Relaxed structures from a DFT study of CF3CO adsorbed on Rh(111) precovered with 4.0 CO per nm²

They can include metastable forms and reference structures, such as a clean host or a free molecule. Learned potentials proposed many of the starting structures, and made any amorphous part.

A slab (C6F3O5Rh64), relaxed in rev-vdW-DF2 with the first 32 atoms held:
78
Lattice="10.7803 0 0 -5.3901 9.336 0 0 0 25" pbc="T T F"
Rh 0 1.556 6
Rh 2.695 1.556 6
Rh 5.39 1.556 6
Rh 8.085 1.556 6
Rh -1.347 3.89 6
Rh 1.347 3.89 6
Rh 4.043 3.89 6
Rh 6.738 3.89 6
Rh -2.695 6.224 6
Rh 0 6.224 6
Rh 2.695 6.224 6
Rh 5.39 6.224 6
Rh -4.043 8.558 6
Rh -1.348 8.558 6
Rh 1.348 8.558 6
Rh 4.043 8.558 6
Rh 1.347 0.778 8.2
Rh 4.043 0.778 8.2
Rh 6.738 0.778 8.2
Rh 9.433 0.778 8.2
Rh 0 3.112 8.2
Rh 2.695 3.112 8.2
Rh 5.39 3.112 8.2
Rh 8.085 3.112 8.2
Rh -1.347 5.446 8.2
Rh 1.347 5.446 8.2
Rh 4.043 5.446 8.2
Rh 6.738 5.446 8.2
Rh -2.695 7.78 8.2
Rh 0 7.78 8.2
Rh 2.695 7.78 8.2
Rh 5.39 7.78 8.2
Rh 1.344 2.34 10.362
Rh 4.037 2.333 10.368
Rh 6.733 2.336 10.375
Rh 9.425 2.333 10.374
Rh 0.004 4.663 10.363
Rh 2.686 4.665 10.361
Rh 5.397 4.661 10.358
Rh 8.073 4.662 10.358
Rh -1.349 7.013 10.357
Rh 1.34 7.007 10.376
Rh 4.036 7.014 10.355
Rh 6.73 6.993 10.356
Rh -2.698 9.324 10.376
Rh -0.01 9.333 10.367
Rh 2.701 9.331 10.367
Rh 5.39 9.326 10.376
Rh 1.337 3.897 12.506
Rh 6.723 3.913 12.505
Rh -1.391 8.544 12.508
Rh 4.065 8.54 12.51
Rh 0.001 1.558 12.602
Rh 2.673 1.56 12.594
Rh -1.361 3.92 12.591
Rh 4.028 3.919 12.592
Rh -2.704 6.212 12.617
Rh -0.039 6.217 12.592
Rh 2.717 6.215 12.597
Rh 5.383 6.213 12.615
Rh -4.053 8.604 12.57
Rh 5.382 1.55 12.681
Rh 8.067 1.544 12.665
Rh 1.343 8.568 12.661
C -1.338 2.357 13.997
C 4.017 2.353 14.008
C 1.341 6.984 13.992
C 6.72 0.805 14.128
C 6.73 6.58 14.177
O -4.06 7.84 14.488
F 6.722 4.345 15.104
O -1.246 2.432 15.174
O 3.903 2.431 15.182
O 1.333 6.859 15.168
O 6.727 0.793 15.304
C 6.726 5.674 15.432
F -2.961 5.898 16.178
F 5.634 5.905 16.178

A slab (C6F3O5Rh64), relaxed in rev-vdW-DF2 with the first 32 atoms held:
78
Lattice="10.7803 0 0 -5.3901 9.336 0 0 0 25" pbc="T T F"
Rh 0 1.556 6
Rh 2.695 1.556 6
Rh 5.39 1.556 6
Rh 8.085 1.556 6
Rh -1.347 3.89 6
Rh 1.347 3.89 6
Rh 4.043 3.89 6
Rh 6.738 3.89 6
Rh -2.695 6.224 6
Rh 0 6.224 6
Rh 2.695 6.224 6
Rh 5.39 6.224 6
Rh -4.043 8.558 6
Rh -1.348 8.558 6
Rh 1.348 8.558 6
Rh 4.043 8.558 6
Rh 1.347 0.778 8.2
Rh 4.043 0.778 8.2
Rh 6.738 0.778 8.2
Rh 9.433 0.778 8.2
Rh 0 3.112 8.2
Rh 2.695 3.112 8.2
Rh 5.39 3.112 8.2
Rh 8.085 3.112 8.2
Rh -1.347 5.446 8.2
Rh 1.347 5.446 8.2
Rh 4.043 5.446 8.2
Rh 6.738 5.446 8.2
Rh -2.695 7.78 8.2
Rh 0 7.78 8.2
Rh 2.695 7.78 8.2
Rh 5.39 7.78 8.2
Rh 8.094 0.001 10.37
Rh 1.344 2.342 10.368
Rh 4.039 2.341 10.355
Rh 6.74 2.336 10.363
Rh 9.429 2.334 10.357
Rh -0.014 4.654 10.391
Rh 2.689 4.675 10.368
Rh 5.39 4.672 10.361
Rh 8.084 4.665 10.366
Rh -1.35 7.005 10.363
Rh 1.34 7.004 10.369
Rh 4.032 7.013 10.373
Rh 6.733 7.004 10.37
Rh -2.696 9.331 10.36
Rh -0.001 9.333 10.361
Rh 5.386 9.327 10.352
Rh 5.377 1.569 12.527
Rh 6.719 3.876 12.504
Rh -1.351 8.594 12.517
Rh 4.034 8.623 12.518
Rh 0.007 1.528 12.569
Rh 2.727 1.547 12.591
Rh -1.382 3.926 12.585
Rh 1.333 3.89 12.587
Rh 4.065 3.906 12.584
Rh -2.685 6.228 12.598
Rh -0.018 6.229 12.595
Rh -4.051 8.561 12.584
Rh 1.336 8.604 12.594
Rh 8.086 1.587 12.673
Rh 2.695 6.236 12.676
Rh 5.374 6.229 12.664
C 1.356 2.314 13.946
C -4.025 7.021 14.001
C 1.335 7.029 14.004
C 4.018 5.424 14.078
C 8.494 2.227 14.457
O -1.739 3.337 14.626
O 1.336 2.318 15.132
O -3.93 7.079 15.18
O 1.218 7.105 15.178
O 4.028 5.3 15.25
F 8.903 0.255 15.715
C 8.178 1.396 15.738
F 6.869 1.071 15.76
F 8.473 2.07 16.853

A slab (C6F3O5Rh64), relaxed in rev-vdW-DF2 with the first 32 atoms held:
78
Lattice="10.7803 0 0 -5.3901 9.336 0 0 0 25" pbc="T T F"
Rh 0 1.556 6
Rh 2.695 1.556 6
Rh 5.39 1.556 6
Rh 8.085 1.556 6
Rh -1.347 3.89 6
Rh 1.347 3.89 6
Rh 4.043 3.89 6
Rh 6.738 3.89 6
Rh -2.695 6.224 6
Rh 0 6.224 6
Rh 2.695 6.224 6
Rh 5.39 6.224 6
Rh -4.043 8.558 6
Rh -1.348 8.558 6
Rh 1.348 8.558 6
Rh 4.043 8.558 6
Rh 1.347 0.778 8.2
Rh 4.043 0.778 8.2
Rh 6.738 0.778 8.2
Rh 9.433 0.778 8.2
Rh 0 3.112 8.2
Rh 2.695 3.112 8.2
Rh 5.39 3.112 8.2
Rh 8.085 3.112 8.2
Rh -1.347 5.446 8.2
Rh 1.347 5.446 8.2
Rh 4.043 5.446 8.2
Rh 6.738 5.446 8.2
Rh -2.695 7.78 8.2
Rh 0 7.78 8.2
Rh 2.695 7.78 8.2
Rh 5.39 7.78 8.2
Rh -1.355 2.348 10.359
Rh 1.344 2.341 10.371
Rh 4.038 2.342 10.351
Rh 6.732 2.344 10.371
Rh -2.694 4.674 10.367
Rh -0.003 4.667 10.355
Rh 2.693 4.669 10.371
Rh 5.381 4.668 10.362
Rh -1.355 7.003 10.368
Rh 1.337 7.007 10.366
Rh 4.036 7.003 10.368
Rh 6.739 6.995 10.358
Rh -5.372 9.321 10.393
Rh -2.703 9.329 10.37
Rh -0.004 9.331 10.356
Rh 2.7 9.335 10.353
Rh -1.363 3.938 12.514
Rh -1.349 8.601 12.51
Rh 4.035 8.613 12.525
Rh 8.095 1.545 12.6
Rh -0.041 1.551 12.59
Rh 2.713 1.554 12.583
Rh 5.361 1.551 12.588
Rh 1.308 3.886 12.595
Rh 4.026 3.908 12.582
Rh 6.742 3.911 12.595
Rh -0.017 6.216 12.595
Rh 5.358 6.231 12.577
Rh -4.061 8.539 12.583
Rh 1.338 8.563 12.583
Rh -2.71 6.241 12.659
Rh 2.686 6.234 12.671
C 1.336 2.324 13.953
C 6.743 2.337 13.954
C 4.043 5.419 14.032
C 1.315 7.023 14.009
C -3.072 6.887 14.451
O -3.704 7.956 14.617
O 1.344 2.306 15.138
O 6.72 2.347 15.139
O 4.141 5.378 15.208
O 1.204 7.082 15.186
F -1.78 5.156 15.519
C -2.648 6.158 15.762
F 7.036 5.64 16.344
F -2.066 7.027 16.603

A slab (C6F3O5Rh64), relaxed in rev-vdW-DF2 with the first 32 atoms held:
78
Lattice="10.7803 0 0 -5.3901 9.336 0 0 0 25" pbc="T T F"
Rh 0 1.556 6
Rh 2.695 1.556 6
Rh 5.39 1.556 6
Rh 8.085 1.556 6
Rh -1.347 3.89 6
Rh 1.347 3.89 6
Rh 4.043 3.89 6
Rh 6.738 3.89 6
Rh -2.695 6.224 6
Rh 0 6.224 6
Rh 2.695 6.224 6
Rh 5.39 6.224 6
Rh -4.043 8.558 6
Rh -1.348 8.558 6
Rh 1.348 8.558 6
Rh 4.043 8.558 6
Rh 1.347 0.778 8.2
Rh 4.043 0.778 8.2
Rh 6.738 0.778 8.2
Rh 9.433 0.778 8.2
Rh 0 3.112 8.2
Rh 2.695 3.112 8.2
Rh 5.39 3.112 8.2
Rh 8.085 3.112 8.2
Rh -1.347 5.446 8.2
Rh 1.347 5.446 8.2
Rh 4.043 5.446 8.2
Rh 6.738 5.446 8.2
Rh -2.695 7.78 8.2
Rh 0 7.78 8.2
Rh 2.695 7.78 8.2
Rh 5.39 7.78 8.2
Rh -0.003 0.003 10.364
Rh 2.687 0.002 10.369
Rh 5.38 0.011 10.373
Rh 8.08 0.002 10.37
Rh 1.346 2.331 10.361
Rh 4.051 2.335 10.369
Rh 6.733 2.325 10.352
Rh 9.432 2.329 10.36
Rh -2.699 4.676 10.368
Rh -0.004 4.675 10.355
Rh 2.698 4.67 10.363
Rh 5.386 4.668 10.357
Rh -1.353 7.009 10.368
Rh 1.347 7.006 10.361
Rh 4.042 6.999 10.366
Rh 6.724 6.988 10.39
Rh -0.004 1.592 12.518
Rh 5.381 1.62 12.518
Rh 1.335 3.901 12.528
Rh 2.677 6.209 12.503
Rh 2.684 1.601 12.595
Rh 8.077 1.558 12.585
Rh -1.315 3.88 12.59
Rh 6.744 3.862 12.57
Rh -2.71 6.223 12.587
Rh 0.022 6.239 12.584
Rh 5.355 6.259 12.585
Rh -4.061 8.562 12.594
Rh 4.053 8.561 12.598
Rh 4.042 3.92 12.672
Rh -1.347 8.569 12.676
Rh 1.331 8.563 12.664
C -2.684 4.648 13.946
C 2.682 0.024 14.004
C 8.103 0.017 14.001
C -0.025 7.744 14.077
C 4.452 4.56 14.457
O 5 5.67 14.625
O 8.076 4.649 15.132
O 2.565 0.098 15.178
O 8.195 0.076 15.179
O -0.013 7.621 15.249
F 4.787 2.558 15.697
C 4.123 3.735 15.739
F 2.799 3.478 15.782
F 4.472 4.384 16.853

A slab (C6F3O5Rh64), relaxed in rev-vdW-DF2 with the first 32 atoms held:
78
Lattice="10.7803 0 0 -5.3901 9.336 0 0 0 25" pbc="T T F"
Rh 0 1.556 6
Rh 2.695 1.556 6
Rh 5.39 1.556 6
Rh 8.085 1.556 6
Rh -1.347 3.89 6
Rh 1.347 3.89 6
Rh 4.043 3.89 6
Rh 6.738 3.89 6
Rh -2.695 6.224 6
Rh 0 6.224 6
Rh 2.695 6.224 6
Rh 5.39 6.224 6
Rh -4.043 8.558 6
Rh -1.348 8.558 6
Rh 1.348 8.558 6
Rh 4.043 8.558 6
Rh 1.347 0.778 8.2
Rh 4.043 0.778 8.2
Rh 6.738 0.778 8.2
Rh 9.433 0.778 8.2
Rh 0 3.112 8.2
Rh 2.695 3.112 8.2
Rh 5.39 3.112 8.2
Rh 8.085 3.112 8.2
Rh -1.347 5.446 8.2
Rh 1.347 5.446 8.2
Rh 4.043 5.446 8.2
Rh 6.738 5.446 8.2
Rh -2.695 7.78 8.2
Rh 0 7.78 8.2
Rh 2.695 7.78 8.2
Rh 5.39 7.78 8.2
Rh -0.004 0.009 10.364
Rh 2.691 0.006 10.375
Rh 5.385 0.002 10.369
Rh 8.083 0.009 10.362
Rh -1.352 2.349 10.379
Rh 1.35 2.33 10.354
Rh 4.038 2.329 10.355
Rh 6.736 2.331 10.358
Rh -2.687 4.671 10.372
Rh 0.003 4.681 10.36
Rh 2.69 4.677 10.358
Rh 5.391 4.675 10.372
Rh -4.034 7.002 10.367
Rh -1.352 7.004 10.371
Rh 1.344 7.001 10.356
Rh 4.041 6.999 10.358
Rh 2.678 1.635 12.52
Rh 8.07 1.577 12.515
Rh 2.691 6.269 12.516
Rh -0.006 1.571 12.586
Rh 5.377 1.556 12.586
Rh -1.383 3.877 12.566
Rh 1.354 3.897 12.62
Rh 4.016 3.876 12.592
Rh 6.744 3.875 12.592
Rh -2.689 6.245 12.582
Rh 0.029 6.197 12.611
Rh 5.363 6.224 12.585
Rh 1.359 8.55 12.591
Rh 4.028 8.556 12.586
Rh -4.04 8.563 12.675
Rh -1.355 8.558 12.66
C 5.416 0.013 14.004
C 10.76 0.007 14.005
C 5.381 4.663 13.952
C -2.696 7.75 14.076
C 0.359 4.879 14.185
O -0.741 4.261 14.49
O 5.383 4.668 15.138
F 2.288 5.996 15.123
O 5.514 0.071 15.181
O 10.647 0.087 15.179
O -2.691 7.629 15.249
C 1.135 5.334 15.445
F 1.477 4.275 16.197
F 0.385 6.167 16.182
